Relaxed structures from a DFT study of EtSH adsorbed on Si(111), with one CH3 on each top Si atom

They can include metastable forms and reference structures, such as a clean host or a free molecule. Learned potentials proposed many of the starting structures, and made any amorphous part.

A slab (C11H42SSi54), relaxed in r2SCAN+rVV10 with the first 27 atoms held:
108
Lattice="11.531 0 0 -5.7655 9.9862 0 0 0 32" pbc="T T F"
H 1.919 1.111 5
H 5.762 1.111 5
H 9.606 1.111 5
H -0.003 4.44 5
H 3.841 4.44 5
H 7.684 4.44 5
H -1.925 7.769 5
H 1.919 7.769 5
H 5.762 7.769 5
Si 1.922 1.11 6.495
Si 5.766 1.11 6.495
Si 9.609 1.11 6.495
Si 0 4.438 6.495
Si 3.844 4.438 6.495
Si 7.687 4.438 6.495
Si -1.922 7.767 6.495
Si 1.922 7.767 6.495
Si 5.766 7.767 6.495
Si 0 0 7.28
Si 3.844 0 7.28
Si 7.687 0 7.28
Si -1.922 3.329 7.28
Si 1.922 3.329 7.28
Si 5.766 3.329 7.28
Si -3.844 6.657 7.28
Si 0 6.657 7.28
Si 3.844 6.657 7.28
Si 0 0.001 9.628
Si 3.842 0.001 9.628
Si 7.687 0.001 9.629
Si -1.922 3.329 9.629
Si 1.922 3.328 9.628
Si 5.765 3.329 9.629
Si -3.845 6.657 9.629
Si -0.001 6.658 9.629
Si 3.843 6.657 9.629
Si 0 2.22 10.414
Si 3.844 2.219 10.416
Si 7.687 2.22 10.414
Si -1.922 5.548 10.415
Si 1.922 5.547 10.412
Si 5.765 5.547 10.415
Si -3.843 8.877 10.415
Si -0.001 8.878 10.411
Si 3.845 8.877 10.412
Si 0 2.219 12.764
Si 3.842 2.221 12.767
Si 7.684 2.221 12.764
Si -1.924 5.548 12.766
Si 1.922 5.545 12.761
Si 5.764 5.547 12.765
Si -3.844 8.877 12.765
Si -0.005 8.879 12.76
Si 3.845 8.877 12.761
Si 1.919 7.767 13.537
Si 1.922 1.109 13.557
Si 5.765 1.11 13.556
Si 9.607 1.111 13.551
Si -0.001 4.438 13.555
Si 3.843 4.439 13.561
Si 7.686 4.439 13.558
Si -1.922 7.767 13.556
Si 5.767 7.765 13.555
C 1.928 7.771 15.441
C 1.925 1.107 15.463
C 5.77 1.11 15.463
C 9.614 1.109 15.457
C 0.003 4.437 15.462
C 3.836 4.434 15.467
C 7.686 4.44 15.464
C -1.911 7.77 15.462
C 5.77 7.756 15.459
H 10.248 0.306 15.837
H 9.998 2.053 15.849
H 2.581 6.984 15.822
H 6.414 6.965 15.847
H 0.925 7.608 15.841
H -1.495 8.703 15.848
H 2.293 8.726 15.822
H 2.528 0.284 15.851
H 6.379 0.292 15.852
H 0.912 0.994 15.855
H 4.76 0.995 15.858
H 8.608 0.963 15.855
H 2.335 2.039 15.855
H 6.177 2.046 15.852
H 0.602 3.612 15.851
H 4.439 3.612 15.857
H 8.282 3.614 15.855
H -1.01 4.331 15.855
H 2.821 4.316 15.85
H 6.673 4.34 15.857
H 0.419 5.368 15.852
H 4.239 5.363 15.874
H 8.105 5.37 15.854
H -1.308 6.947 15.85
H 4.768 7.581 15.852
H -2.921 7.662 15.86
H 6.13 8.707 15.857
H 3.908 8.825 17.587
H 2.468 6.603 18.11
H 1.479 8.998 18.258
C 3.581 8.648 18.612
H 8.154 0.452 18.728
S 3.521 6.851 18.908
C 2.278 9.365 18.906
H 4.38 8.997 19.27
H 1.969 9.213 19.94

A slab (C11H42SSi54), relaxed in r2SCAN+rVV10 with the first 27 atoms held:
108
Lattice="11.531 0 0 -5.7655 9.9862 0 0 0 32" pbc="T T F"
H 1.919 1.111 5
H 5.762 1.111 5
H 9.606 1.111 5
H -0.003 4.44 5
H 3.841 4.44 5
H 7.684 4.44 5
H -1.925 7.769 5
H 1.919 7.769 5
H 5.762 7.769 5
Si 1.922 1.11 6.495
Si 5.766 1.11 6.495
Si 9.609 1.11 6.495
Si 0 4.438 6.495
Si 3.844 4.438 6.495
Si 7.687 4.438 6.495
Si -1.922 7.767 6.495
Si 1.922 7.767 6.495
Si 5.766 7.767 6.495
Si 0 0 7.28
Si 3.844 0 7.28
Si 7.687 0 7.28
Si -1.922 3.329 7.28
Si 1.922 3.329 7.28
Si 5.766 3.329 7.28
Si -3.844 6.657 7.28
Si 0 6.657 7.28
Si 3.844 6.657 7.28
Si 0 0 9.629
Si 7.688 0 9.63
Si -1.922 3.329 9.63
Si 1.921 3.329 9.629
Si 5.766 3.329 9.629
Si -3.843 6.658 9.628
Si -0.001 6.659 9.628
Si 3.844 6.658 9.629
Si -1.922 9.985 9.629
Si 0.001 2.218 10.415
Si 3.844 2.217 10.411
Si 7.688 2.219 10.416
Si -1.921 5.548 10.415
Si 1.921 5.549 10.412
Si 5.768 5.549 10.412
Si -3.843 8.877 10.416
Si 0.001 8.877 10.417
Si 3.844 8.876 10.416
Si 0 2.216 12.766
Si 3.844 2.213 12.759
Si 7.689 2.218 12.767
Si -1.921 5.548 12.766
Si 1.921 5.549 12.76
Si 5.769 5.55 12.76
Si -3.844 8.875 12.767
Si 0.001 8.875 12.768
Si 3.844 8.875 12.767
Si 3.846 4.435 13.533
Si 1.923 1.108 13.558
Si 5.766 1.109 13.557
Si 9.61 1.107 13.559
Si 0.002 4.436 13.553
Si 7.689 4.438 13.556
Si -1.921 7.766 13.558
Si 1.924 7.765 13.56
Si 5.766 7.765 13.56
C 3.846 4.446 15.436
C 1.926 1.114 15.465
C 5.761 1.12 15.463
C 9.612 1.109 15.466
C 0.01 4.446 15.46
C 7.692 4.445 15.463
C -1.918 7.77 15.465
C 1.926 7.771 15.465
C 5.772 7.763 15.466
H 6.173 2.054 15.849
H 4.503 3.671 15.835
H 2.842 4.27 15.825
H 0.401 5.393 15.835
H 4.189 5.412 15.811
H 8.106 5.379 15.848
H 2.53 0.295 15.858
H 6.361 0.3 15.862
H 10.212 0.287 15.858
H 0.913 1.002 15.857
H 4.747 1.013 15.852
H 8.599 1.001 15.857
H 2.335 2.049 15.852
H 10.024 2.042 15.854
H 0.635 3.641 15.854
H 8.293 3.623 15.856
H -0.997 4.316 15.86
H 6.68 4.338 15.857
H -1.315 6.949 15.856
H 6.375 6.939 15.852
H 2.56 6.978 15.864
H 0.918 7.628 15.858
H -2.93 7.661 15.858
H 4.764 7.658 15.87
H -1.505 8.703 15.852
H 2.306 8.717 15.854
H 6.19 8.693 15.856
H 1.96 5.454 17.655
H 4.62 5.616 18.063
H 3.283 3.382 18.236
C 2.337 5.277 18.663
H 1.606 3.252 18.773
C 2.542 3.797 18.922
S 3.832 6.286 18.921
H 1.608 5.698 19.358
H 2.89 3.621 19.94

A slab (C11H42SSi54), relaxed in r2SCAN+rVV10 with the first 27 atoms held:
108
Lattice="11.531 0 0 -5.7655 9.9862 0 0 0 32" pbc="T T F"
H 1.919 1.111 5
H 5.762 1.111 5
H 9.606 1.111 5
H -0.003 4.44 5
H 3.841 4.44 5
H 7.684 4.44 5
H -1.925 7.769 5
H 1.919 7.769 5
H 5.762 7.769 5
Si 1.922 1.11 6.495
Si 5.766 1.11 6.495
Si 9.609 1.11 6.495
Si 0 4.438 6.495
Si 3.844 4.438 6.495
Si 7.687 4.438 6.495
Si -1.922 7.767 6.495
Si 1.922 7.767 6.495
Si 5.766 7.767 6.495
Si 0 0 7.28
Si 3.844 0 7.28
Si 7.687 0 7.28
Si -1.922 3.329 7.28
Si 1.922 3.329 7.28
Si 5.766 3.329 7.28
Si -3.844 6.657 7.28
Si 0 6.657 7.28
Si 3.844 6.657 7.28
Si -0.001 0.001 9.629
Si 3.843 0.001 9.628
Si 7.686 0.001 9.628
Si -1.922 3.329 9.629
Si 1.921 3.329 9.629
Si 5.764 3.328 9.628
Si -3.844 6.658 9.629
Si -0.001 6.658 9.629
Si 3.842 6.658 9.629
Si 0 2.219 10.415
Si 3.843 2.22 10.416
Si 7.687 2.22 10.415
Si -1.922 5.548 10.415
Si 1.921 5.548 10.414
Si 5.765 5.547 10.412
Si -3.843 8.877 10.412
Si -0.001 8.877 10.414
Si 3.842 8.878 10.412
Si 0 2.218 12.765
Si 3.841 2.217 12.767
Si 7.686 2.219 12.765
Si -1.922 5.546 12.766
Si 1.92 5.544 12.764
Si 5.764 5.543 12.76
Si -3.843 8.878 12.762
Si -0.002 8.877 12.764
Si 3.84 8.878 12.761
Si 1.92 7.764 13.55
Si 5.765 7.764 13.537
Si 1.92 1.108 13.562
Si 5.765 1.109 13.557
Si 9.609 1.11 13.555
Si -0.001 4.436 13.558
Si 3.843 4.437 13.557
Si 7.686 4.438 13.556
Si -1.923 7.766 13.555
C 5.762 7.775 15.442
C 1.931 1.107 15.467
C 5.768 1.114 15.463
C 9.618 1.12 15.459
C 0.002 4.437 15.464
C 3.843 4.444 15.464
C 7.682 4.447 15.462
C -1.919 7.77 15.462
C 1.921 7.773 15.456
H 6.179 2.049 15.849
H 9.983 2.073 15.845
H 4.248 5.382 15.85
H 8.093 5.381 15.848
H 6.402 6.987 15.843
H 4.752 7.619 15.827
H -1.504 8.703 15.85
H 2.295 8.727 15.832
H 6.122 8.734 15.819
H 2.541 0.286 15.851
H 6.372 0.295 15.856
H 10.271 0.339 15.853
H 0.925 0.993 15.877
H 4.756 1.004 15.857
H 8.615 0.958 15.859
H 2.344 2.039 15.855
H 0.596 3.609 15.856
H 4.45 3.628 15.859
H 8.282 3.627 15.86
H -1.011 4.335 15.857
H 2.83 4.33 15.855
H 6.667 4.34 15.851
H 0.421 5.366 15.854
H -1.32 6.947 15.854
H 2.557 6.98 15.854
H 0.914 7.629 15.851
H -2.932 7.665 15.855
H 3.805 8.972 17.574
H -5.086 8.849 18.107
H 4.872 6.785 18.253
C 4.116 8.779 18.601
H 3.167 6.847 18.71
C 4.149 7.292 18.895
S 5.697 9.63 18.906
H 3.407 9.293 19.253
H 4.428 7.102 19.931

A slab (C11H42SSi54), relaxed in r2SCAN+rVV10 with the first 27 atoms held:
108
Lattice="11.531 0 0 -5.7655 9.9862 0 0 0 32" pbc="T T F"
H 1.919 1.111 5
H 5.762 1.111 5
H 9.606 1.111 5
H -0.003 4.44 5
H 3.841 4.44 5
H 7.684 4.44 5
H -1.925 7.769 5
H 1.919 7.769 5
H 5.762 7.769 5
Si 1.922 1.11 6.495
Si 5.766 1.11 6.495
Si 9.609 1.11 6.495
Si 0 4.438 6.495
Si 3.844 4.438 6.495
Si 7.687 4.438 6.495
Si -1.922 7.767 6.495
Si 1.922 7.767 6.495
Si 5.766 7.767 6.495
Si 0 0 7.28
Si 3.844 0 7.28
Si 7.687 0 7.28
Si -1.922 3.329 7.28
Si 1.922 3.329 7.28
Si 5.766 3.329 7.28
Si -3.844 6.657 7.28
Si 0 6.657 7.28
Si 3.844 6.657 7.28
Si -0.001 0.001 9.629
Si 3.843 0 9.628
Si 7.686 0.001 9.629
Si -1.922 3.329 9.629
Si 1.921 3.329 9.629
Si 5.766 3.329 9.629
Si -3.843 6.658 9.629
Si -0.002 6.659 9.629
Si 3.843 6.658 9.628
Si 0 2.22 10.415
Si 3.844 2.219 10.413
Si 7.687 2.22 10.415
Si -1.922 5.548 10.416
Si 1.921 5.549 10.411
Si 5.766 5.548 10.412
Si -3.843 8.877 10.414
Si 0 8.877 10.415
Si 3.843 8.878 10.413
Si 0 2.219 12.766
Si 3.843 2.217 12.762
Si 7.688 2.22 12.766
Si -1.922 5.548 12.767
Si 1.919 5.549 12.76
Si 5.769 5.548 12.76
Si -3.841 8.877 12.763
Si -0.001 8.877 12.766
Si 3.845 8.876 12.762
Si 3.844 4.439 13.54
Si 1.922 1.109 13.556
Si 5.766 1.11 13.556
Si 9.61 1.108 13.556
Si 0.001 4.438 13.558
Si 7.688 4.438 13.559
Si -1.922 7.766 13.559
Si 1.923 7.768 13.553
Si 5.769 7.767 13.55
C 3.841 4.446 15.447
C 1.924 1.109 15.462
C 5.766 1.113 15.463
C 9.609 1.109 15.462
C 0.007 4.441 15.465
C 7.681 4.443 15.464
C -1.926 7.766 15.464
C 1.921 7.761 15.461
C 5.749 7.77 15.454
H 4.462 3.638 15.839
H 2.83 4.313 15.834
H 4.231 5.392 15.828
H 2.513 6.929 15.846
H 4.723 7.679 15.815
H 2.526 0.288 15.853
H 6.37 0.293 15.855
H 10.22 0.294 15.854
H 0.911 0.998 15.853
H 4.753 1 15.854
H 8.597 0.988 15.852
H 2.334 2.042 15.853
H 6.176 2.047 15.852
H 10.009 2.046 15.853
H 0.61 3.62 15.855
H 8.29 3.628 15.861
H -1.005 4.332 15.859
H 6.667 4.323 15.85
H 0.418 5.375 15.853
H 8.075 5.381 15.859
H -1.319 6.948 15.856
H 6.323 6.942 15.873
H -2.938 7.648 15.854
H 0.906 7.657 15.85
H -1.522 8.702 15.856
H 2.341 8.687 15.857
H 6.161 8.699 15.853
H 3.982 7.28 17.837
H 5.029 4.803 17.959
H 2.466 5.274 18.101
H 1.75 6.727 18.807
C 3.906 6.736 18.779
C 2.576 6.016 18.895
S 5.356 5.647 18.952
H 4.027 7.467 19.581
H 2.491 5.499 19.851
